Relaxed crystal structures

Ir3AuBi8 (R-3), relaxed in r2SCAN+rVV10:
{"group": "R-3", "cell": {"a": 9.615, "c": 11.393}, "sites": [["Ir", "9d", 0.5, 0, 0.5], ["Au", "3b", 0, 0, 0.5], ["Bi", "6c", 0, 0, 0.1318], ["Bi", "18f", 0.005, 0.2665, 0.6266]]}

IrWTe4 (Pmn21), relaxed in r2SCAN+rVV10:
{"group": "Pmn2_1", "cell": {"a": 3.87, "b": 12.386, "c": 13.153}, "sites": [["W", "2a", 0, 0.053, 0.004], ["W", "2a", 0, 0.2697, 0.4931], ["Ir", "2a", 0, 0.5359, 0.0011], ["Ir", "2a", 0, 0.7544, 0.4934], ["Te", "2a", 0, 0.0628, 0.3977], ["Te", "2a", 0, 0.1916, 0.856], ["Te", "2a", 0, 0.3436, 0.0969], ["Te", "2a", 0, 0.4124, 0.6379], ["Te", "2a", 0, 0.5625, 0.3972], ["Te", "2a", 0, 0.6842, 0.8547], ["Te", "2a", 0, 0.846, 0.1015], ["Te", "2a", 0, 0.9004, 0.6424]]}

CsNiIr2Te6 (P-31m), relaxed in r2SCAN+rVV10:
{"group": "P-31m", "cell": {"a": 6.688, "c": 9.189}, "sites": [["Cs", "1b", 0, 0, 0.5], ["Ni", "1a", 0, 0, 0], ["Ir", "2c", "1/3", "2/3", 0], ["Te", "6k", 0.3255, 0, 0.1512]]}

CsPtIr2Te6 (P-31m), relaxed in r2SCAN+rVV10:
{"group": "P-31m", "cell": {"a": 6.796, "c": 9.038}, "sites": [["Cs", "1b", 0, 0, 0.5], ["Pt", "1a", 0, 0, 0], ["Ir", "2c", "1/3", "2/3", 0], ["Te", "6k", 0.3382, 0, 0.1559]]}

NaPtIr2Te6 (P-31m), relaxed in r2SCAN+rVV10:
{"group": "P-31m", "cell": {"a": 6.996, "c": 6.248}, "sites": [["Na", "1b", 0, 0, 0.5], ["Pt", "1a", 0, 0, 0], ["Ir", "2c", "1/3", "2/3", 0], ["Te", "6k", 0.3425, 0, 0.2118]]}

Ru2Ir3Pt2B5 (P3m1), relaxed in r2SCAN+rVV10:
{"group": "P3m1", "cell": {"a": 2.88, "c": 18.775}, "sites": [["Pt", "1a", 0, 0, 0], ["B", "1b", "1/3", "2/3", 0.0716], ["Ru", "1a", 0, 0, 0.1492], ["B", "1b", "1/3", "2/3", 0.2267], ["Ir", "1a", 0, 0, 0.2989], ["Ir", "1b", "1/3", "2/3", 0.4229], ["B", "1a", 0, 0, 0.4932], ["Ir", "1b", "1/3", "2/3", 0.5723], ["B", "1a", 0, 0, 0.6487], ["Ru", "1b", "1/3", "2/3", 0.7221], ["B", "1a", 0, 0, 0.8012], ["Pt", "1b", "1/3", "2/3", 0.8714]]}

Li3IrPt4 (P3m1), relaxed in r2SCAN+rVV10:
{"group": "P3m1", "cell": {"a": 2.686, "c": 17.74}, "sites": [["Pt", "1a", 0, 0, 0], ["Li", "1b", "1/3", "2/3", 0.1156], ["Pt", "1a", 0, 0, 0.2374], ["Li", "1b", "1/3", "2/3", 0.3592], ["Ir", "1a", 0, 0, 0.4794], ["Pt", "1b", "1/3", "2/3", 0.6132], ["Li", "1a", 0, 0, 0.7355], ["Pt", "1b", "1/3", "2/3", 0.8538]]}

Li3Pt5 (P-6m2), relaxed in r2SCAN+rVV10:
{"group": "P-6m2", "cell": {"a": 2.688, "c": 17.855}, "sites": [["Li", "1a", 0, 0, 0], ["Li", "2h", "1/3", "2/3", 0.3791], ["Pt", "1b", 0, 0, 0.5], ["Pt", "2g", 0, 0, 0.2641], ["Pt", "2h", "1/3", "2/3", 0.1185]]}

Li3RuIr6 (P-6m2), relaxed in r2SCAN+rVV10:
{"group": "P-6m2", "cell": {"a": 2.685, "c": 21.901}, "sites": [["Ru", "1a", 0, 0, 0], ["Ir", "2h", "1/3", "2/3", 0.0975], ["Li", "2g", 0, 0, 0.1991], ["Ir", "2h", "1/3", "2/3", 0.3], ["Ir", "2g", 0, 0, 0.3994], ["Li", "1d", "1/3", "2/3", 0.5]]}

Ir2As3Te (P21), relaxed in r2SCAN:
{"group": "P2_1", "cell": {"a": 6.083, "b": 6.102, "c": 6.083, "beta": 92.07}, "sites": [["Ir", "2a", 0.0147, 0, 0.7492], ["Ir", "2a", 0.5008, -0.0116, 0.2633], ["Te", "2a", 0.3753, 0.3767, 0.1278], ["As", "2a", 0.6248, 0.6191, 0.3801], ["As", "2a", 0.8816, 0.1193, 0.3649], ["As", "2a", 0.1147, 0.8758, 0.1446]]}

Cs2RuIr7Te16 (Pm), relaxed in r2SCAN+rVV10:
{"group": "Pm", "cell": {"a": 11.808, "b": 4.019, "c": 14.667, "beta": 97.98}, "sites": [["Cs", "1a", 0, 0, 0], ["Cs", "1b", 0.4964, 0.5, 0.4977], ["Ru", "1a", 0.3301, 0, 0.1511], ["Ir", "1a", 0.6675, 0, 0.8463], ["Ir", "1b", 0.8274, 0.5, 0.6515], ["Ir", "1b", 0.1666, 0.5, 0.3493], ["Ir", "1a", 0.8221, 0, 0.3642], ["Ir", "1a", 0.1705, 0, 0.6344], ["Ir", "1b", 0.3239, 0.5, 0.8629], ["Ir", "1b", 0.674, 0.5, 0.1337], ["Te", "1a", 0.1328, 0, 0.2313], ["Te", "1a", 0.8647, 0, 0.769], ["Te", "1b", 0.6302, 0.5, 0.729], ["Te", "1b", 0.3615, 0.5, 0.2669], ["Te", "1a", 0.53, 0, 0.1012], ["Te", "1a", 0.4662, 0, 0.8982], ["Te", "1b", 0.0287, 0.5, 0.6006], ["Te", "1b", 0.9642, 0.5, 0.3988], ["Te", "1a", 0.8233, 0, 0.1831], ["Te", "1a", 0.1744, 0, 0.8158], ["Te", "1b", 0.3207, 0.5, 0.6816], ["Te", "1b", 0.6722, 0.5, 0.3145], ["Te", "1a", 0.7597, 0, 0.5351], ["Te", "1a", 0.233, 0, 0.4647], ["Te", "1b", 0.2652, 0.5, 0.0343], ["Te", "1b", 0.735, 0.5, 0.9628]]}

RuIrSb2Te2 (P21), relaxed in r2SCAN:
{"group": "P2_1", "cell": {"a": 6.452, "b": 6.439, "c": 6.45, "beta": 90.75}, "sites": [["Ru", "2a", -0.0017, 0, 0.7514], ["Ir", "2a", 0.5011, -0.0007, 0.2517], ["Te", "2a", 0.375, 0.3775, 0.1254], ["Te", "2a", 0.1223, 0.873, 0.1256], ["Sb", "2a", 0.6341, 0.6273, 0.3815], ["Sb", "2a", 0.8708, 0.134, 0.3811]]}

GeRuIrTe3 (Pca21), relaxed in r2SCAN:
{"group": "Pca2_1", "cell": {"a": 6.46, "b": 6.42, "c": 12.444}, "sites": [["Ru", "4a", 0.1487, 0.7467, 0.392], ["Ir", "4a", 0.8532, 0.7395, 0.6355], ["Ge", "4a", 0.2066, 0.5983, 0.5772], ["Te", "4a", 0.2903, 0.1101, 0.4462], ["Te", "4a", 0.0199, 0.3805, 0.3292], ["Te", "4a", 0.9576, 0.1351, 0.691]]}

RuIrSb2Te2 (P21/c), relaxed in r2SCAN:
{"group": "P2_1/c", "cell": {"a": 12.546, "b": 6.534, "c": 6.591, "beta": 94.52}, "sites": [["Ir", "4e", 0.1116, -0.0034, 0.1251], ["Sb", "4e", 0.067, 0.3598, 0.2567], ["Sb", "4e", 0.1764, 0.6287, 1.0107], ["Ru", "4e", 0.3686, 0.002, 0.6543], ["Te", "4e", 0.3098, 0.3724, 0.5201], ["Te", "4e", 0.4307, 0.6364, 0.8047]]}

Ru4Ir6Sb11Te9 (P1), relaxed in r2SCAN:
{"group": "P1", "cell": {"a": 6.525, "b": 6.582, "c": 15.762, "alpha": 88.5, "beta": 90.02, "gamma": 90.12}, "sites": [["Ru", "1a", 0, 0, 0], ["Ru", "1a", 0.4972, 0.4998, 0.0002], ["Te", "1a", 0.3659, 0.1387, 0.0485], ["Te", "1a", 0.1316, 0.6386, 0.0484], ["Te", "1a", 0.629, 0.8777, 0.9524], ["Te", "1a", 0.868, 0.3768, 0.9527], ["Ir", "1a", -0.0004, 0.6369, 0.2094], ["Ir", "1a", 0.4986, 0.1367, 0.2097], ["Sb", "1a", 0.3661, 0.7698, 0.2409], ["Sb", "1a", 0.132, 0.2701, 0.2411], ["Sb", "1a", 0.6363, 0.5065, 0.1578], ["Sb", "1a", 0.862, 0.0065, 0.1577], ["Ir", "1a", -0.0023, 0.3951, 0.3868], ["Ir", "1a", 0.4983, 0.8947, 0.386], ["Sb", "1a", 0.6317, 0.2631, 0.3547], ["Sb", "1a", 0.8642, 0.7601, 0.3548], ["Sb", "1a", 0.3596, 0.5258, 0.4391], ["Sb", "1a", 0.137, 0.0255, 0.438], ["Ir", "1a", 0.0015, 0.0396, 0.5937], ["Ir", "1a", 0.4988, 0.5392, 0.5954], ["Te", "1a", 0.6282, 0.9075, 0.547], ["Sb", "1a", 0.8663, 0.4102, 0.5465], ["Sb", "1a", 0.3678, 0.1645, 0.6445], ["Sb", "1a", 0.1266, 0.6554, 0.6446], ["Ru", "1a", -0.0024, 0.5217, 0.798], ["Ru", "1a", 0.4997, 0.0223, 0.7968], ["Te", "1a", 0.6275, 0.6528, 0.7484], ["Te", "1a", 0.8705, 0.1539, 0.7471], ["Te", "1a", 0.3692, 0.3914, 0.8461], ["Te", "1a", 0.1278, 0.8917, 0.8456]]}

Ru4Ir6Sb11Te9 (P1), relaxed in r2SCAN+rVV10:
{"group": "P1", "cell": {"a": 6.503, "b": 6.556, "c": 15.693, "alpha": 88.42, "beta": 90.02, "gamma": 90.12}, "sites": [["Ru", "1a", 0, 0, 0], ["Ru", "1a", 0.4971, 0.4998, 0.0002], ["Te", "1a", 0.3656, 0.138, 0.0487], ["Te", "1a", 0.1318, 0.638, 0.0485], ["Te", "1a", 0.6291, 0.8773, 0.9524], ["Te", "1a", 0.8678, 0.3764, 0.9527], ["Ir", "1a", -0.0003, 0.636, 0.2096], ["Ir", "1a", 0.4985, 0.1358, 0.2099], ["Sb", "1a", 0.3662, 0.7684, 0.241], ["Sb", "1a", 0.1318, 0.2687, 0.2412], ["Sb", "1a", 0.6368, 0.5058, 0.1578], ["Sb", "1a", 0.8615, 0.0058, 0.1578], ["Ir", "1a", -0.0022, 0.3963, 0.3867], ["Ir", "1a", 0.4984, 0.8961, 0.386], ["Sb", "1a", 0.6315, 0.2649, 0.3548], ["Sb", "1a", 0.8643, 0.762, 0.3549], ["Sb", "1a", 0.3592, 0.527, 0.4392], ["Sb", "1a", 0.1374, 0.0267, 0.4381], ["Ir", "1a", 0.001, 0.0404, 0.5939], ["Ir", "1a", 0.4989, 0.5403, 0.5956], ["Te", "1a", 0.6282, 0.9092, 0.5471], ["Sb", "1a", 0.8662, 0.4118, 0.5466], ["Sb", "1a", 0.3674, 0.1657, 0.6447], ["Sb", "1a", 0.1267, 0.657, 0.6447], ["Ru", "1a", -0.0026, 0.522, 0.7983], ["Ru", "1a", 0.4998, 0.0226, 0.797], ["Te", "1a", 0.6277, 0.6537, 0.7486], ["Te", "1a", 0.8701, 0.1548, 0.7472], ["Te", "1a", 0.3689, 0.3913, 0.8463], ["Te", "1a", 0.128, 0.8916, 0.8458]]}

Ru4Ir6Sb11Te9 (P1), relaxed in r2SCAN+rVV10:
{"group": "P1", "cell": {"a": 6.478, "b": 6.671, "c": 15.802, "alpha": 82.26, "beta": 90.09, "gamma": 90.09}, "sites": [["Ir", "1a", 0, 0.015, 0.992], ["Ir", "1a", 0.5001, 0.5158, -0.0082], ["Te", "1a", 0.3706, 0.1367, 0.0353], ["Sb", "1a", 0.1316, 0.6373, 0.0361], ["Sb", "1a", 0.6397, 0.8855, 0.9477], ["Sb", "1a", 0.8675, 0.3931, 0.9489], ["Ru", "1a", 0.0005, 0.5925, 0.2014], ["Ru", "1a", 0.4985, 0.0924, 0.2], ["Te", "1a", 0.3667, 0.7225, 0.228], ["Te", "1a", 0.1322, 0.2253, 0.2274], ["Sb", "1a", 0.6453, 0.467, 0.1488], ["Sb", "1a", 0.8557, 0.9654, 0.1491], ["Ru", "1a", -0.0011, 0.3064, 0.3738], ["Ru", "1a", 0.4993, 0.8071, 0.3737], ["Te", "1a", 0.6325, 0.1746, 0.3458], ["Te", "1a", 0.8657, 0.6745, 0.3465], ["Sb", "1a", 0.3573, 0.4323, 0.4253], ["Sb", "1a", 0.1411, 0.9326, 0.4253], ["Ir", "1a", -0.0031, 0.8709, 0.5829], ["Ir", "1a", 0.5032, 0.3709, 0.5827], ["Sb", "1a", 0.6332, 0.7433, 0.5357], ["Sb", "1a", 0.8664, 0.2434, 0.5357], ["Te", "1a", 0.3702, 0.9901, 0.6261], ["Te", "1a", 0.1304, 0.4901, 0.6259], ["Ir", "1a", 0.0027, 0.4392, 0.7879], ["Ir", "1a", 0.4983, 0.9406, 0.7882], ["Te", "1a", 0.6306, 0.3218, 0.7454], ["Te", "1a", 0.8696, 0.8204, 0.7451], ["Sb", "1a", 0.3616, 0.5687, 0.8344], ["Sb", "1a", 0.1381, 1.0676, 0.834]]}

Ru2Ir3Sb5Te5 (Pc), relaxed in r2SCAN+rVV10:
{"group": "Pc", "cell": {"a": 15.825, "b": 6.472, "c": 6.669, "beta": 96.9}, "sites": [["Ru", "2a", 0, 0.2482, 0], ["Ru", "2a", 0.1723, 0.2502, 0.2799], ["Ir", "2a", 0.3807, 0.2532, 0.7094], ["Ir", "2a", 0.5864, 0.2477, 0.1385], ["Ir", "2a", 0.7909, 0.2515, 0.5731], ["Sb", "2a", 0.2243, 0.1079, 0.6528], ["Sb", "2a", 0.3343, 0.3829, 0.3385], ["Sb", "2a", 0.6322, 0.1145, 0.5099], ["Sb", "2a", 0.7447, 0.3855, 0.2024], ["Sb", "2a", 0.9484, 0.3937, 0.6272], ["Te", "2a", 0.0277, 0.1179, 0.3685], ["Te", "2a", 0.1448, 0.383, 0.9127], ["Te", "2a", 0.4245, 0.1203, 0.0892], ["Te", "2a", 0.5431, 0.3793, 0.7586], ["Te", "2a", 0.8352, 0.1229, 0.9524]]}

Ru2Ir3Sb5Te5 (Pc), relaxed in r2SCAN+rVV10:
{"group": "Pc", "cell": {"a": 15.734, "b": 6.478, "c": 6.556, "beta": 90.96}, "sites": [["Ru", "2a", 0, 0.2486, 0], ["Ru", "2a", 0.1716, 0.2501, 0.2379], ["Ir", "2a", 0.383, 0.2529, 0.6057], ["Ir", "2a", 0.5865, 0.2477, 0.1235], ["Ir", "2a", 0.7874, 0.2516, 0.6366], ["Sb", "2a", 0.2268, 0.1067, 0.5998], ["Sb", "2a", 0.3326, 0.3833, 0.2457], ["Sb", "2a", 0.6364, 0.1202, 0.7559], ["Sb", "2a", 0.7385, 0.3795, 0.2648], ["Sb", "2a", 0.9451, 0.3944, 0.6383], ["Te", "2a", 0.028, 0.1178, 0.3651], ["Te", "2a", 0.1439, 0.3831, 0.8743], ["Te", "2a", 0.4303, 0.1254, 0.9878], ["Te", "2a", 0.5377, 0.3747, 0.4975], ["Te", "2a", 0.8365, 0.1233, 0.0041]]}
